Relaxed structures from a DFT study of a regular Si-Si bond near the interface of SiO2 on relaxed Si0.25Ge0.75(001)

They can include metastable forms and reference structures, such as a clean host or a free molecule. Learned potentials proposed many of the starting structures, and made any amorphous part.

A reaction's end (Ge70H5O72Si66, charge +1), relaxed in r2SCAN:
213
Lattice="11.2212 0 0 0 11.2212 0 0.0683 0.5976 30.4881" pbc="T T T"
O 10.466 5.55 0.015
O 11.139 0.318 0.335
O 5.374 9.281 0.441
O 3.565 11.103 0.444
Ge 6.659 1.163 0.516
Ge 1.642 7.407 0.491
Si 0.979 1.473 0.817
Si 4.802 4.814 0.784
Si 6.657 6.369 0.759
Si 10.084 10.374 0.818
Si 9.633 4.464 0.903
Si 5.872 8.377 1.722
Si 2.759 0.357 1.829
Ge 2.884 5.807 1.881
Ge 8.347 0.183 2.03
Ge 5.667 2.916 1.964
Ge 0.089 8.647 1.966
Ge 11.063 3.024 2.112
Ge 8.314 5.736 2.321
Ge 4.161 1.584 3.345
Ge 4.292 7.261 3.285
Ge 7.044 9.82 3.323
Ge 1.578 10.017 3.324
Ge 1.451 4.4 3.35
Ge 9.86 7.266 3.423
Ge 9.707 1.592 3.522
Ge 7.012 4.188 3.605
Ge 5.585 11.298 4.701
Ge 0.034 0.131 4.752
Si 2.823 2.995 4.768
Ge 5.563 5.743 4.799
Ge 0.024 5.782 4.789
Si 2.909 8.615 4.754
Si 8.47 8.605 4.825
Si 8.44 2.935 4.998
Ge 1.431 1.588 6.145
Ge 1.47 7.218 6.133
Ge 6.994 1.483 6.197
Si 4.17 4.357 6.179
Si 9.858 4.375 6.214
Ge 7.058 7.165 6.151
Si 4.227 9.964 6.165
Si 9.85 9.972 6.172
Ge 5.63 8.588 7.55
Ge 2.843 0.15 7.553
Ge 0.026 2.978 7.581
Ge 5.586 2.956 7.559
Ge 2.817 5.766 7.571
Ge 8.455 5.76 7.586
Ge 0.024 8.591 7.565
Ge 8.46 11.338 7.586
Ge 4.202 1.573 9.017
Ge 9.838 1.568 9
Ge 7.047 4.328 8.991
Ge 1.436 4.355 9.013
Ge 4.22 7.189 8.983
Ge 9.829 7.192 9.011
Ge 7.05 9.947 9.006
Ge 1.449 9.968 9.007
Si 2.842 2.99 10.405
Si 8.466 2.963 10.387
Ge 5.608 5.747 10.383
Ge 11.212 5.735 10.409
Si 2.854 8.58 10.396
Si 8.432 8.583 10.398
Ge 5.636 11.372 10.41
Ge 11.243 11.37 10.421
Si 9.804 9.956 11.746
Ge 1.461 1.606 11.802
Ge 7.08 1.595 11.795
Si 9.817 4.322 11.783
Si 4.211 4.361 11.773
Ge 1.449 7.152 11.762
Ge 7.028 7.177 11.773
Si 4.235 9.957 11.761
Ge 8.42 5.719 13.146
Ge 11.179 8.54 13.092
Ge 5.655 3.05 13.166
Ge 11.241 3.004 13.222
Ge 2.825 5.711 13.207
Ge 5.587 8.569 13.193
Ge 2.905 11.384 13.155
Ge 8.482 11.362 13.188
Ge 1.389 9.956 14.419
Ge 4.339 1.604 14.585
Ge 9.84 1.597 14.638
Ge 9.832 7.083 14.553
Ge 4.14 7.182 14.636
Ge 7.083 9.919 14.585
Ge 1.45 4.337 14.731
Ge 6.997 4.459 14.687
Si 8.508 8.523 15.931
Si 2.666 8.594 15.913
Si 8.428 3.02 15.988
Ge 0.082 11.344 15.955
Ge 5.756 11.366 16.006
Si 2.887 2.87 16.055
Ge 11.243 5.815 16.132
Ge 5.565 5.919 16.147
Ge 3.769 10.365 17.035
Si 2.039 0.856 17.127
Si 10.313 9.505 17.106
Si 0.839 7.832 17.247
Si 7.219 1.552 17.345
Si 4.274 4.297 17.396
Si 7.061 7.387 17.431
Ge 9.909 4.206 17.486
H 10.927 3.163 17.974
O 8.43 0.895 18.279
O 7.74 6.275 18.4
O 3.307 5.081 18.519
O 6.496 8.548 18.468
H 3.966 10.005 18.504
Si 5.56 2.668 18.562
O 9.895 9.925 18.65
O 1.861 0.804 18.79
O 1.036 7.708 18.898
O 4.37 1.608 18.979
Si 8.893 5.505 19.225
Si 9.018 11.077 19.369
Si 2.932 1.587 19.719
O 0.9 5.227 19.677
Si 2.388 4.625 19.773
O 9.952 6.617 19.779
O 2.28 3.042 19.866
O 6.22 3.155 19.969
Si 0.333 6.717 19.966
Si 6.665 9.162 19.957
O 7.718 10.381 20.051
O 9.988 0.616 20.45
O 8.169 4.827 20.522
O 5.223 9.692 20.511
Si 6.722 4.277 20.994
O 5.599 5.441 21.04
O 7.161 8.008 21.009
O 3.196 0.991 21.184
O 2.994 5.117 21.181
O 3.971 7.512 21.292
O 0.678 7.193 21.471
Si 4.236 5.974 21.706
Si 4.431 8.993 21.747
Si 10.569 11.467 21.923
O 3.142 9.829 22.225
O 10.045 9.958 22.154
O 0.955 11.445 22.195
O 6.866 3.565 22.433
Si 2.565 11.343 22.374
Si 6.948 7.991 22.613
O 5.55 8.776 22.936
O 9.915 1.254 23.005
Si 0.527 6.937 23.05
O 6.899 6.472 23.176
O 4.245 5.813 23.324
O 11.05 5.511 23.366
O 8.164 8.655 23.4
Si 9.676 9.156 23.492
O 10.78 8.024 23.731
O 3.112 0.663 23.807
O 1.956 7.021 23.789
Si 6.595 3.072 23.931
O 5.197 2.29 24.093
Si 9.341 1.968 24.325
O 9.824 3.489 24.32
O 7.725 2.001 24.358
Si 3.226 6.321 24.472
Si 10.162 5.015 24.615
Si 7.215 5.945 24.668
O 9.677 10.11 24.762
Si 4.086 1.403 24.861
O 6.652 4.42 24.886
O 8.816 5.888 24.852
O 2.795 5.049 25.364
O 3.959 7.403 25.425
O 9.843 1.26 25.697
O 3.177 2.453 25.689
O 6.555 6.981 25.748
O 11.009 5.118 25.986
Si 10.243 10.941 25.983
O 4.772 11.621 25.952
O 0.636 10.801 26.101
Si 3.199 3.887 26.389
Si 5.21 7.636 26.413
O 5.254 9.191 26.849
O 4.662 4.216 27.053
Si 4.523 10.61 27.209
O 9.592 10.334 27.338
H 7.053 4.236 27.397
O 2.92 10.425 27.357
Si 1.441 11.028 27.492
O 2.218 3.862 27.648
Si 10.776 5.064 27.569
O 1.369 1.383 27.815
O 4.992 6.764 27.787
O 9.227 5.527 27.895
O 10.971 3.554 28.154
O 6.826 4.761 28.184
Si 5.134 5.229 28.197
O 0.58 6.111 28.255
Si 1.208 2.863 28.407
O 5.044 11.185 28.649
Si 10.302 9.768 28.676
O 0.647 10.226 28.656
O 10.325 8.162 28.83
Si 8.158 5.455 29.085
Si 0.156 7.092 29.488
H 7.39 2.303 29.737
O 4.633 4.95 29.67
O 7.416 6.753 29.68
O 9.496 10.391 29.922
O 1.588 2.844 29.965
O 8.64 4.439 30.237
Si 5.092 11.332 30.293
H 2.714 9.003 30.406

A reaction's end (Ge70H5O72Si66, charge +1), relaxed in HSE06:
213
Lattice="11.2212 0 0 0 11.2212 0 0.0683 0.5976 30.4881" pbc="T T T"
O 10.588 5.565 0.093
O 11.152 0.312 0.356
O 5.375 9.289 0.443
O 3.608 11.126 0.448
Ge 6.705 1.14 0.461
Ge 1.655 7.436 0.452
Si 0.998 1.469 0.799
Si 4.483 4.548 0.756
Si 7.045 6.628 0.799
Si 10.101 10.368 0.821
Si 9.697 4.477 0.899
H 5.694 5.682 0.871
Si 5.893 8.451 1.748
Si 2.78 0.367 1.815
Ge 5.693 2.854 1.928
Ge 2.808 5.833 1.904
Ge 8.365 0.192 2.021
Ge 0.123 8.657 1.959
Ge 11.09 3.012 2.11
Ge 8.457 5.723 2.403
Ge 4.311 7.254 3.255
Ge 1.598 10.035 3.317
Ge 4.17 1.585 3.354
Ge 1.435 4.394 3.384
Ge 7.071 9.861 3.354
Ge 9.717 1.601 3.515
Ge 9.932 7.312 3.479
Ge 6.993 4.21 3.559
Ge 0.047 0.143 4.747
Ge 5.597 0.096 4.72
Si 2.932 8.626 4.733
Si 2.843 3.009 4.774
Ge 0.049 5.793 4.833
Ge 5.573 5.761 4.785
Si 8.49 8.624 4.843
Si 8.431 2.953 4.967
Ge 1.444 1.596 6.141
Ge 1.509 7.234 6.145
Ge 7.072 7.174 6.148
Ge 7.009 1.505 6.199
Si 4.188 4.372 6.178
Si 9.849 4.383 6.209
Si 4.238 9.967 6.162
Si 9.871 9.993 6.179
Ge 2.853 0.155 7.549
Ge 5.642 8.595 7.547
Ge 0.03 2.987 7.57
Ge 5.599 2.972 7.561
Ge 2.843 5.778 7.58
Ge 8.461 5.768 7.589
Ge 0.043 8.604 7.565
Ge 8.478 11.357 7.586
Ge 4.211 1.582 9.012
Ge 9.851 1.582 9.004
Ge 7.056 4.34 8.997
Ge 1.443 4.365 9.005
Ge 4.238 7.202 8.992
Ge 9.842 7.203 9.006
Ge 1.462 9.979 9.01
Ge 7.063 9.96 8.999
Si 2.848 2.998 10.398
Si 8.477 2.975 10.387
Ge 11.222 5.745 10.405
Ge 5.62 5.758 10.39
Si 2.865 8.59 10.397
Si 8.443 8.594 10.393
Ge 0.033 11.382 10.423
Ge 5.646 11.382 10.404
Si 9.813 9.965 11.74
Ge 1.471 1.617 11.804
Ge 7.09 1.604 11.79
Si 9.826 4.334 11.778
Si 4.216 4.369 11.767
Ge 1.458 7.161 11.76
Ge 7.04 7.189 11.775
Si 4.245 9.967 11.757
Ge 8.43 5.727 13.145
Ge 11.184 8.547 13.087
Ge 11.245 3.016 13.218
Ge 5.661 3.058 13.157
Ge 2.832 5.718 13.204
Ge 5.591 8.578 13.191
Ge 2.915 11.389 13.153
Ge 8.491 11.368 13.181
Ge 1.397 9.96 14.416
Ge 4.346 1.611 14.577
Ge 9.844 1.605 14.633
Ge 9.839 7.093 14.554
Ge 4.142 7.192 14.637
Ge 7.092 9.926 14.577
Ge 1.451 4.35 14.727
Ge 7.004 4.463 14.68
Si 8.511 8.531 15.928
Si 2.662 8.6 15.918
Ge 0.09 11.352 15.941
Si 2.889 2.877 16.035
Si 8.434 3.023 15.985
Ge 5.762 11.374 15.992
Ge 11.242 5.823 16.133
Ge 5.572 5.921 16.138
Ge 3.774 10.379 17.022
Si 2.048 0.869 17.111
Si 10.314 9.52 17.098
Si 7.216 1.56 17.338
Si 0.832 7.841 17.256
Si 4.269 4.297 17.373
Si 7.07 7.384 17.427
Ge 9.918 4.202 17.484
H 10.941 3.156 17.954
O 8.413 0.91 18.285
O 7.767 6.267 18.367
Si 5.544 2.67 18.535
O 3.307 5.082 18.488
O 6.498 8.532 18.463
H 3.979 10.021 18.491
O 9.891 9.955 18.629
O 1.86 0.823 18.767
O 1.014 7.712 18.904
O 4.362 1.608 18.954
Si 8.893 5.495 19.224
Si 9.006 11.086 19.368
O 0.908 5.23 19.646
Si 2.93 1.596 19.706
O 2.29 3.054 19.842
Si 2.396 4.634 19.752
O 9.951 6.597 19.782
O 6.203 3.181 19.921
Si 0.33 6.706 19.972
Si 6.657 9.156 19.952
O 7.71 10.372 20.027
O 9.966 0.613 20.458
O 8.153 4.816 20.501
O 5.213 9.691 20.481
Si 6.71 4.262 20.984
O 7.146 8.015 21.01
O 3.002 5.132 21.15
O 5.596 5.43 21.061
O 3.187 1.004 21.169
O 3.982 7.518 21.278
O 0.67 7.151 21.482
Si 4.232 5.984 21.707
Si 4.425 9.004 21.727
Si 10.563 11.47 21.928
O 3.132 9.841 22.188
O 10.061 9.958 22.166
O 0.95 11.462 22.168
O 6.861 3.493 22.382
Si 2.556 11.352 22.358
Si 6.931 8.012 22.617
O 5.538 8.811 22.916
O 9.911 1.241 23.017
Si 0.498 6.905 23.064
O 6.88 6.504 23.18
O 4.21 5.833 23.317
O 11.01 5.491 23.381
O 8.144 8.696 23.382
Si 9.666 9.151 23.491
O 10.744 7.998 23.714
O 3.088 0.656 23.796
O 1.916 6.991 23.819
Si 6.574 3.045 23.897
O 5.2 2.219 24.042
O 7.721 2.005 24.346
Si 9.33 1.954 24.336
O 9.853 3.456 24.343
Si 3.2 6.301 24.488
Si 10.123 4.994 24.632
Si 7.161 5.918 24.663
Si 4.088 1.375 24.846
O 6.56 4.413 24.786
O 8.76 5.833 24.842
O 9.679 10.071 24.782
O 2.805 5.004 25.352
O 3.921 7.375 25.454
O 9.813 1.227 25.702
O 3.219 2.432 25.697
O 6.511 6.955 25.743
O 4.755 11.564 25.923
O 10.953 5.133 26.006
Si 10.227 10.919 25.993
O 0.618 10.786 26.117
Si 3.234 3.869 26.4
Si 5.177 7.584 26.444
O 5.222 9.15 26.866
O 4.666 4.199 27.082
Si 4.509 10.576 27.19
O 9.583 10.315 27.355
O 2.907 10.425 27.374
Si 1.428 11.021 27.498
O 2.204 3.835 27.621
Si 10.726 5.062 27.586
O 1.339 1.369 27.828
O 4.98 6.728 27.815
O 9.219 5.549 27.967
O 10.957 3.553 28.163
Si 5.204 5.183 28.229
O 0.571 6.093 28.256
Si 1.194 2.862 28.387
O 6.758 4.81 28.456
O 5.043 11.161 28.631
Si 10.302 9.755 28.682
O 0.642 10.216 28.668
O 10.331 8.155 28.856
Si 8.084 5.445 29.1
Si 0.172 7.082 29.471
O 4.42 4.965 29.641
H 7.446 2.339 29.722
O 7.615 6.891 29.759
O 9.505 10.377 29.939
O 1.585 2.841 29.951
O 8.66 4.503 30.301
Si 5.107 11.33 30.257
H 2.779 9.014 30.435

A reaction's end (Ge70H5O72Si66, charge +1), relaxed in HSE06:
213
Lattice="11.2212 0 0 0 11.2212 0 0.0683 0.5976 30.4881" pbc="T T T"
O 10.469 5.528 0.008
O 11.131 0.327 0.362
O 3.608 11.121 0.447
Ge 1.647 7.395 0.493
O 5.406 9.298 0.456
Ge 6.668 1.143 0.583
Si 4.8 4.823 0.725
Si 0.992 1.473 0.796
Si 6.68 6.388 0.753
Si 10.096 10.366 0.827
Si 9.701 4.515 0.991
Si 5.887 8.382 1.733
Si 2.776 0.367 1.816
Ge 2.913 5.816 1.882
Ge 5.662 2.947 1.964
Ge 0.108 8.644 1.969
Ge 8.372 0.163 2.072
Ge 11.105 3.008 2.146
Ge 8.301 5.756 2.354
Ge 4.168 1.593 3.345
Ge 4.303 7.273 3.291
Ge 7.05 9.81 3.35
Ge 1.595 10.026 3.319
Ge 1.484 4.419 3.364
Ge 9.88 7.277 3.439
Ge 9.72 1.593 3.547
Ge 7.016 4.183 3.621
Ge 5.594 11.306 4.705
Ge 0.056 0.132 4.761
Si 2.839 3.001 4.779
Ge 0.04 5.786 4.799
Ge 5.573 5.755 4.803
Si 2.924 8.628 4.756
Si 8.484 8.604 4.845
Si 8.449 2.939 5.015
Ge 1.485 7.229 6.137
Ge 7.002 1.484 6.206
Ge 1.446 1.593 6.153
Si 4.185 4.365 6.184
Si 9.87 4.382 6.221
Ge 7.07 7.165 6.163
Si 4.236 9.973 6.17
Si 9.866 9.977 6.179
Ge 2.856 0.156 7.561
Ge 0.037 2.983 7.585
Ge 5.597 2.963 7.564
Ge 2.829 5.773 7.574
Ge 8.468 5.763 7.595
Ge 0.036 8.597 7.572
Ge 5.639 8.595 7.553
Ge 8.473 11.34 7.591
Ge 4.212 1.58 9.023
Ge 9.848 1.573 9.004
Ge 7.058 4.332 8.997
Ge 1.447 4.361 9.016
Ge 4.23 7.196 8.987
Ge 9.84 7.199 9.017
Ge 1.46 9.974 9.013
Ge 7.06 9.951 9.01
Si 2.851 2.996 10.409
Si 8.476 2.968 10.39
Ge 11.223 5.741 10.412
Ge 5.617 5.753 10.385
Si 2.863 8.585 10.399
Si 8.441 8.587 10.403
Ge 0.032 11.376 10.425
Ge 5.647 11.378 10.412
Si 9.812 9.961 11.745
Ge 1.469 1.612 11.807
Ge 7.09 1.599 11.796
Si 9.825 4.328 11.781
Si 4.219 4.368 11.773
Ge 1.459 7.157 11.765
Ge 7.035 7.182 11.777
Si 4.244 9.961 11.76
Ge 8.428 5.722 13.146
Ge 11.185 8.544 13.091
Ge 11.245 3.011 13.22
Ge 5.663 3.055 13.162
Ge 2.833 5.716 13.208
Ge 5.59 8.573 13.194
Ge 2.915 11.386 13.155
Ge 8.491 11.365 13.187
Ge 1.397 9.958 14.419
Ge 4.346 1.607 14.579
Ge 9.845 1.603 14.636
Ge 9.838 7.089 14.553
Ge 4.142 7.189 14.641
Ge 7.091 9.921 14.58
Ge 1.452 4.346 14.729
Ge 7.004 4.46 14.684
Si 8.512 8.527 15.929
Si 2.663 8.598 15.919
Ge 0.091 11.35 15.944
Si 2.89 2.873 16.037
Si 8.434 3.021 15.987
Ge 5.762 11.371 15.995
Ge 11.242 5.819 16.132
Ge 5.573 5.919 16.141
Ge 3.774 10.376 17.026
Si 2.048 0.866 17.114
Si 10.315 9.517 17.098
Si 7.218 1.558 17.339
Si 0.832 7.839 17.252
Si 4.271 4.294 17.375
Si 7.071 7.383 17.428
Ge 9.918 4.201 17.484
H 10.939 3.155 17.959
O 8.417 0.91 18.285
O 7.763 6.268 18.375
Si 5.546 2.668 18.538
O 3.307 5.078 18.49
O 6.5 8.536 18.462
H 3.977 10.018 18.495
O 9.893 9.952 18.631
O 1.861 0.821 18.771
O 1.016 7.709 18.9
O 4.363 1.608 18.958
Si 8.894 5.494 19.224
Si 9.011 11.087 19.367
O 0.908 5.228 19.649
Si 2.931 1.595 19.708
O 2.29 3.052 19.849
Si 2.396 4.632 19.753
O 9.952 6.596 19.783
O 6.204 3.178 19.925
Si 6.661 9.16 19.949
Si 0.33 6.706 19.968
O 7.714 10.376 20.03
O 9.972 0.614 20.458
O 8.157 4.813 20.504
O 5.217 9.696 20.483
Si 6.712 4.263 20.983
O 7.151 8.019 21.007
O 3.003 5.133 21.15
O 5.6 5.433 21.056
O 3.189 1.003 21.171
O 3.984 7.52 21.271
O 0.674 7.158 21.476
Si 4.235 5.986 21.7
Si 4.427 9.005 21.725
Si 10.567 11.472 21.928
O 3.135 9.839 22.189
O 10.066 9.961 22.166
O 0.953 11.464 22.176
O 6.858 3.501 22.388
Si 2.56 11.351 22.36
Si 6.935 8.014 22.612
O 5.539 8.807 22.915
O 9.91 1.244 23.015
Si 0.501 6.909 23.054
O 6.893 6.504 23.173
O 4.216 5.838 23.311
O 11.013 5.492 23.366
O 8.145 8.702 23.381
Si 9.668 9.152 23.489
O 10.743 7.995 23.711
O 3.098 0.653 23.798
O 1.918 6.994 23.812
Si 6.575 3.054 23.903
O 5.2 2.232 24.059
Si 9.334 1.958 24.336
O 7.725 2.017 24.351
O 9.864 3.459 24.351
Si 3.204 6.305 24.479
Si 10.132 4.999 24.622
Si 7.17 5.927 24.658
O 6.566 4.425 24.792
O 8.769 5.836 24.845
O 9.685 10.07 24.782
Si 4.087 1.379 24.852
O 2.806 5.007 25.341
O 3.926 7.38 25.444
O 9.819 1.227 25.7
O 3.2 2.429 25.695
O 6.523 6.975 25.731
O 4.76 11.577 25.933
O 10.977 5.15 25.99
Si 10.233 10.919 25.991
O 0.624 10.784 26.118
Si 3.215 3.869 26.392
Si 5.182 7.593 26.432
O 5.215 9.157 26.867
O 4.643 4.186 27.084
Si 4.515 10.588 27.201
O 9.585 10.322 27.354
O 2.912 10.454 27.394
Si 1.425 11.033 27.502
O 2.17 3.848 27.602
Si 10.758 5.09 27.568
O 1.308 1.383 27.82
O 4.996 6.722 27.792
O 9.244 5.6 27.933
O 10.936 3.581 28.165
Si 5.207 5.175 28.211
O 6.791 4.793 28.337
O 0.585 6.119 28.256
Si 1.173 2.873 28.382
O 5.063 11.169 28.64
Si 10.3 9.77 28.687
O 0.641 10.229 28.673
O 10.33 8.169 28.861
Si 8.05 5.533 28.978
Si 0.157 7.088 29.483
O 4.528 4.966 29.66
H 7.478 2.309 29.817
O 7.578 6.856 29.762
O 1.558 2.851 29.944
O 9.499 10.398 29.937
H 8.266 3.546 30.213
O 8.647 4.459 30.21
Si 5.109 11.321 30.268
H 2.709 8.994 30.396
